Relaxed structures: Fm-3m Ag(100) on P6/mmm HfB2(11-20)

7 cells of Ag(100) on 3 of HfB2(11-20), with [01-3] along [1-101]; the film is strained by +1.4% and −4.4% in the plane and +2.0% along its normal. The learned potential PET-MAD placed the film on the substrate, for up to three pairs of terminations. DFT then relaxed up to 6 Å on each side of the interface, with the rest of the substrate held and the rest of the film rigid, and the same atoms of each slab alone.

The interface (Ag42B48Hf24), relaxed in r2SCAN+rVV10:
114
Lattice="3.4754 5.4261 0 -6.9507 5.4261 0 0 0 38.4" pbc="T T F"
Hf -3.475 2.712 7.486
Hf 0.001 2.712 7.486
Hf -3.475 8.139 7.486
B -5.211 4.552 7.563
B -1.736 4.552 7.563
B 1.74 4.552 7.563
B -5.214 6.293 7.566
B -1.738 6.293 7.566
B 1.737 6.293 7.566
B -1.738 1.81 9.074
B -1.736 3.615 9.076
B 1.739 3.615 9.076
Hf -6.949 5.426 9.067
Hf -3.474 5.426 9.067
Hf 0.001 5.426 9.067
B -5.213 7.236 9.074
B -1.738 7.236 9.074
B -1.736 9.041 9.076
Hf -3.476 2.714 10.633
Hf -0.001 2.714 10.633
Hf -3.476 8.14 10.633
B -5.212 4.521 10.654
B -1.736 4.521 10.654
B 1.739 4.521 10.654
B -5.212 6.332 10.654
B -1.737 6.332 10.654
B 1.738 6.332 10.654
Hf 0 0 12.209
B -1.738 1.809 12.209
B -1.738 3.617 12.209
B 1.738 3.617 12.209
Hf -3.475 5.426 12.209
Hf 0 5.426 12.209
B -5.213 7.235 12.209
B -1.738 7.235 12.209
B -1.738 9.043 12.209
Hf 0 2.713 13.768
B -5.212 4.521 13.776
B -1.74 4.521 13.776
B 1.739 4.522 13.774
B -5.211 6.331 13.776
B -1.739 6.331 13.776
B 1.737 6.331 13.775
Hf -3.474 8.139 13.769
Hf -0.001 8.139 13.769
B -1.743 1.807 15.341
B -1.738 3.618 15.343
B 1.743 3.619 15.341
Hf -6.947 5.427 15.33
Hf -3.475 5.426 15.337
Hf -0.004 5.425 15.33
B -5.213 7.234 15.343
B -1.742 7.233 15.347
B -1.732 9.046 15.347
Hf 0 2.713 16.942
B -5.207 4.528 16.924
B -1.744 4.527 16.926
B 1.739 4.535 16.909
B -5.207 6.325 16.927
B -1.743 6.325 16.924
B 1.736 6.318 16.909
Hf -3.469 8.139 16.951
Hf -0.006 8.139 16.951
B -1.717 1.821 18.408
B -1.702 3.574 18.419
B 1.718 3.603 18.406
Hf -0.012 5.437 18.435
B -5.247 7.279 18.418
B -1.745 7.254 18.447
B -1.731 9.025 18.448
Hf -3.464 10.841 18.435
Hf -3.475 5.426 18.469
Ag -3.165 2.485 20.174
Ag -3.801 8.391 20.191
Ag 0.784 1.599 20.642
Ag -0.801 3.849 20.649
Ag -4.984 4.54 20.661
Ag 1.733 5.441 20.678
Ag -1.977 6.336 20.661
Ag -2.808 4.252 22.599
Ag -4.158 6.621 22.598
Ag -1.255 1.952 22.686
Ag 1.242 3.495 22.683
Ag -0.207 5.844 22.723
Ag -1.745 8.15 22.736
Ag -3.281 10.455 22.721
Ag 0.756 1.567 24.751
Ag -0.768 3.88 24.752
Ag -4.721 4.679 24.755
Ag 1.732 5.436 24.793
Ag -2.243 6.194 24.755
Ag 0.249 7.776 24.776
Ag -3.738 8.523 24.775
Ag -1.248 1.948 26.841
Ag 1.235 3.498 26.841
Ag -2.737 4.274 26.841
Ag -0.255 5.824 26.841
Ag -4.227 6.599 26.841
Ag -1.744 8.149 26.841
Ag -3.233 10.475 26.841
Ag 0.736 1.558 28.928
Ag -0.753 3.883 28.928
Ag -4.725 4.659 28.928
Ag 1.729 5.434 28.928
Ag -2.243 6.209 28.928
Ag 0.239 7.759 28.928
Ag -3.732 8.534 28.928
Ag -1.251 1.946 30.979
Ag 1.231 3.496 30.979
Ag -2.741 4.271 30.979
Ag -0.258 5.822 30.979
Ag -4.23 6.597 30.979
Ag -1.748 8.147 30.979
Ag -3.237 10.473 30.979

The strained slab of Fm-3m Ag(100) alone (Ag42), relaxed in r2SCAN+rVV10:
42
Lattice="3.4754 5.4261 0 -6.9507 5.4261 0 0 0 24" pbc="T T F"
Ag 0.737 1.559 6.82
Ag -0.753 3.885 6.82
Ag -4.725 4.66 6.82
Ag 1.73 5.435 6.82
Ag -2.242 6.21 6.82
Ag 0.24 7.761 6.82
Ag -3.732 8.536 6.82
Ag -1.248 1.947 8.872
Ag 1.235 3.497 8.872
Ag -2.737 4.272 8.872
Ag -0.255 5.823 8.872
Ag -4.227 6.598 8.872
Ag -1.744 8.148 8.872
Ag -3.234 10.474 8.872
Ag 0.739 1.559 10.958
Ag -0.75 3.884 10.958
Ag -4.722 4.66 10.958
Ag 1.732 5.435 10.958
Ag -2.24 6.21 10.958
Ag 0.243 7.76 10.958
Ag -3.729 8.535 10.958
Ag -1.245 1.947 13.042
Ag 1.237 3.497 13.042
Ag -2.735 4.272 13.042
Ag -0.252 5.822 13.042
Ag -4.224 6.598 13.042
Ag -1.742 8.148 13.042
Ag -3.231 10.473 13.042
Ag 0.739 1.556 15.129
Ag -0.751 3.882 15.129
Ag -4.723 4.657 15.129
Ag 1.731 5.432 15.129
Ag -2.24 6.207 15.129
Ag 0.242 7.758 15.129
Ag -3.73 8.533 15.129
Ag -1.249 1.944 17.18
Ag 1.234 3.495 17.18
Ag -2.738 4.27 17.18
Ag -0.256 5.82 17.18
Ag -4.228 6.595 17.18
Ag -1.745 8.146 17.18
Ag -3.235 10.471 17.18
